Relaxed surfaces of Ti5Li2N7 (C2/m)

Miller indices refer to the conventional cell with roughly a = 9.8 Å, b = 3.0 Å, c = 8.9 Å, beta = 95.8°. A slab's termination, or an adsorbate's site, needn't be the most stable one. Unless it was free, the lattice is the bulk crystal's, which may come from another functional.

A (10-2) slab (10 Li, 35 N and 25 Ti atoms), relaxed in r2SCAN:
70
Lattice="2.9734 0 0 0 21.0537 0 0 0 23.1853" pbc="T T F"
Li 0 18.098 7.328
N 1.487 1.565 7.353
Li 0 6.057 7.354
N 1.487 13.45 7.388
N 1.487 4.366 7.484
N 1.487 7.786 7.491
Ti 0 9.042 7.549
N 1.487 10.602 7.458
N 1.487 16.294 7.467
N 1.487 19.813 7.477
Ti 0 0.076 7.574
Ti 0 3.014 7.578
Ti 0 12.076 7.624
Ti 0 15.027 7.601
Ti 1.487 4.636 9.406
Ti 1.487 19.498 9.436
Li 1.487 1.589 9.518
N 0 3.16 9.501
N 0 6.073 9.539
N 0 9.059 9.505
N 0 11.95 9.526
Li 1.487 13.552 9.545
N 0 15.146 9.499
Ti 1.487 16.652 9.462
N 0 18.079 9.46
N 0 21.018 9.489
Ti 1.487 7.521 9.563
Ti 1.487 10.534 9.703
Ti 0 0.075 11.469
Ti 0 15.017 11.519
Li 0 18.144 11.538
N 1.487 1.583 11.621
Ti 0 3.057 11.593
N 1.487 4.532 11.564
N 1.487 7.423 11.611
Li 0 9.024 11.647
N 1.487 10.7 11.628
N 1.487 13.584 11.593
N 1.487 16.468 11.557
N 1.487 19.745 11.574
Ti 0 6.04 11.716
Ti 0 12.151 11.666
Ti 1.487 16.634 13.483
N 0 0.041 13.646
Li 1.487 13.616 13.64
Ti 1.487 19.647 13.622
N 0 2.954 13.684
Li 1.487 4.526 13.668
N 0 6.15 13.696
Ti 1.487 7.67 13.749
N 0 9.09 13.725
Ti 1.487 10.516 13.723
N 0 12.022 13.686
N 0 15.218 13.66
N 0 18.109 13.68
Ti 1.487 1.479 13.78
Ti 0 3.101 15.608
Ti 0 6.039 15.612
Ti 0 12.141 15.584
Ti 0 15.092 15.561
Ti 0 18.126 15.636
N 1.487 1.749 15.702
N 1.487 7.355 15.709
N 1.487 10.874 15.718
N 1.487 16.566 15.727
N 1.487 19.383 15.695
Li 0 0.057 15.831
N 1.487 4.55 15.832
N 1.487 13.718 15.797
Li 0 9.07 15.858

A (311) slab (10 Li, 35 N and 25 Ti atoms), relaxed in r2SCAN:
70
Lattice="6.666 0 0 1.4723 9.2101 0 0 0 23.3563" pbc="T T F"
N 1.226 2.548 7.285
N 6.609 6.517 7.269
Li 3.3 3.247 7.393
Li 2.072 7.23 7.426
N 6.643 0.046 7.511
N 3.997 1.201 7.481
Ti 6.035 2.004 7.529
N 5.448 3.976 7.51
N 2.665 5.23 7.542
Ti 4.757 5.911 7.509
N 4.187 7.915 7.511
Ti 1.97 0.692 7.568
Ti 0.767 4.64 7.558
Ti 6.152 8.479 7.602
N 4.698 5.898 9.437
N 2.009 0.644 9.512
N 5.946 1.969 9.452
Li 1.352 2.642 9.549
N 0.739 4.615 9.508
Ti 2.708 5.247 9.483
Ti 3.983 1.428 9.563
Ti 5.402 3.967 9.579
Li 6.785 6.569 9.599
Ti 4.147 7.829 9.596
N 6.148 8.553 9.552
Ti 8.129 9.161 9.593
N 3.471 3.32 9.669
N 2.192 7.274 9.676
N 3.951 1.292 11.576
N 2.687 5.238 11.613
N 0.026 0.005 11.68
Ti 1.974 0.775 11.679
Li 6.026 1.996 11.653
N 1.472 2.689 11.744
Ti 3.428 3.353 11.702
N 5.413 3.963 11.678
Ti 0.731 4.573 11.654
Li 4.799 5.93 11.703
Ti 2.185 7.152 11.678
N 4.134 7.921 11.677
Ti 6.149 8.568 11.678
N 6.874 6.635 11.78
N 1.968 0.652 13.681
N 7.355 4.606 13.687
Ti 6.678 0.097 13.76
Li 4.04 1.357 13.757
N 3.42 3.311 13.848
Ti 5.424 3.96 13.777
Li 2.807 5.284 13.808
Ti 6.843 6.499 13.794
N 2.151 7.283 13.844
Ti 4.169 7.975 13.763
N 6.15 8.583 13.804
N 6.128 2.028 13.919
Ti 1.451 2.679 13.873
N 4.879 5.958 13.905
N 6.639 0.011 15.845
Ti 6.068 2.016 15.848
N 1.494 2.696 15.814
Ti 3.393 3.286 15.798
N 5.377 3.95 15.847
Ti 4.791 5.922 15.827
Ti 2.189 7.234 15.788
N 4.183 7.881 15.845
Ti 6.145 8.657 15.754
Li 2.087 0.697 15.931
N 6.828 6.725 15.875
Li 0.859 4.679 15.964
N 4.216 1.41 16.087
N 2.933 5.379 16.071

A (20-3) slab (16 Li, 56 N and 40 Ti atoms), relaxed in r2SCAN with the first 42 atoms held:
112
Lattice="5.9468 0 0 1.4867 16.684 0 0 0 25.1676" pbc="T T F"
Ti 2.973 13.072 10.735
Ti 5.947 13.072 10.735
N 1.487 11.65 10.902
N 4.46 11.65 10.902
Li 2.973 10.004 11.107
Li 5.947 10.004 11.107
N 1.487 8.401 11.3
N 4.46 8.401 11.3
N 1.487 5.532 11.639
N 4.46 5.532 11.639
Ti 2.973 7.045 11.568
Ti 5.947 7.045 11.568
Ti 2.973 4.065 11.845
Ti 5.947 4.065 11.845
Ti 2.973 1.084 12.123
Ti 5.947 1.084 12.123
N 1.487 2.597 12.051
N 4.46 2.597 12.051
N 2.973 16.412 12.39
N 5.947 16.412 12.39
Li 1.487 14.809 12.584
Li 4.46 14.809 12.584
N 2.973 13.163 12.788
N 5.947 13.163 12.788
Ti 1.487 11.741 12.956
Ti 4.46 11.741 12.956
N 2.973 10.303 13.154
N 5.947 10.303 13.154
Ti 1.487 8.865 13.352
Ti 4.46 8.865 13.352
N 2.973 7.443 13.519
N 5.947 7.443 13.519
Li 1.487 5.797 13.724
Li 4.46 5.797 13.724
N 2.973 4.194 13.917
N 5.947 4.194 13.917
Ti 1.487 2.838 14.185
Ti 4.46 2.838 14.185
N 2.973 1.325 14.256
N 5.947 1.325 14.256
Ti 2.973 16.542 14.462
Ti 5.947 16.542 14.462
Li 5.947 6.049 7.217
N 1.456 4.777 7.598
N 4.492 4.777 7.597
N 1.493 2.011 7.844
N 4.455 2.011 7.845
Ti 2.973 3.505 7.849
Ti 5.946 3.431 7.899
Ti 5.946 0.547 8.251
Ti 2.972 0.58 8.252
N 2.975 15.938 8.326
N 5.946 15.937 8.326
Li 1.487 14.237 8.404
Li 4.46 14.252 8.403
N 2.973 12.507 8.736
N 5.947 12.509 8.737
N 2.973 9.68 9.006
N 5.946 9.684 9.004
Ti 1.485 11.294 9.028
Ti 4.462 11.295 9.028
N 5.947 6.855 9.314
Ti 1.498 5.36 9.427
Ti 4.45 5.36 9.428
N 2.973 6.871 9.417
Ti 1.494 8.366 9.386
Ti 4.452 8.366 9.386
N 2.973 3.939 9.731
N 5.947 3.922 9.765
Li 1.495 2.323 9.983
Li 4.453 2.322 9.984
N 2.973 0.718 10.162
N 5.946 0.71 10.161
Ti 2.974 15.895 10.319
Ti 5.947 15.896 10.32
N 1.487 14.5 10.526
N 4.46 14.501 10.526
Ti 2.973 13.568 14.7
Ti 5.947 13.568 14.7
N 1.487 15.054 14.694
N 4.46 15.056 14.693
N 1.487 12.169 15.022
N 4.46 12.175 15.024
Li 2.965 10.575 15.171
Li 5.955 10.576 15.171
N 1.487 8.975 15.427
N 4.461 8.996 15.393
Ti 2.959 7.509 15.661
Ti 5.962 7.508 15.661
Ti 2.964 4.58 15.824
Ti 5.955 4.58 15.825
N 1.487 6.091 15.809
N 4.46 6.104 15.933
N 1.486 3.32 16.111
N 4.461 3.316 16.103
Li 2.978 1.587 16.404
Li 5.942 1.583 16.404
N 2.973 16.579 16.531
N 5.948 16.579 16.533
Ti 1.486 15.306 16.641
Ti 4.46 15.314 16.64
Ti 1.487 12.281 16.924
Ti 4.46 12.316 16.922
N 2.975 13.788 16.912
N 5.945 13.788 16.912
Ti 4.461 9.434 17.238
Ti 1.487 9.355 17.297
N 2.97 10.977 17.309
N 5.95 10.977 17.308
N 3.006 8.183 17.565
N 5.915 8.184 17.567
Li 4.461 6.88 17.909

A (10-1) slab (6 Li, 21 N and 15 Ti atoms), relaxed in r2SCAN:
42
Lattice="2.9734 0 0 0 12.749 0 0 0 25.4331" pbc="T T F"
Li 0 5.16 7.388
N 1.487 3.987 7.893
N 0 8.982 8.445
Ti 0 2.777 8.515
N 1.487 1.327 8.818
Ti 1.487 7.874 8.937
N 0 6.299 9.13
Ti 0 0.081 9.507
Ti 1.487 5.013 9.679
N 1.487 11.406 9.819
Ti 0 9.975 10.091
N 0 3.597 10.219
N 1.487 8.605 10.701
Li 1.487 2.092 10.823
Li 0 7.064 11.203
N 0 0.577 11.329
N 1.487 5.519 11.712
Ti 1.487 11.972 11.931
Ti 0 4.145 12.19
N 0 10.566 12.226
N 1.487 2.795 12.717
Ti 1.487 9.169 12.717
Ti 0 1.444 13.243
N 0 7.773 13.208
Ti 1.487 6.366 13.502
N 1.487 0.071 13.721
N 0 5.013 14.104
Li 0 11.275 14.231
Li 1.487 3.497 14.61
N 1.487 9.734 14.732
N 0 1.992 15.215
Ti 0 8.364 15.342
N 1.487 6.932 15.615
Ti 1.487 0.577 15.754
Ti 0 5.509 15.926
N 0 12.039 16.303
Ti 1.487 10.464 16.496
N 1.487 4.263 16.616
Ti 0 2.813 16.918
N 0 9.356 16.988
N 1.487 1.602 17.54
Li 0 0.43 18.045
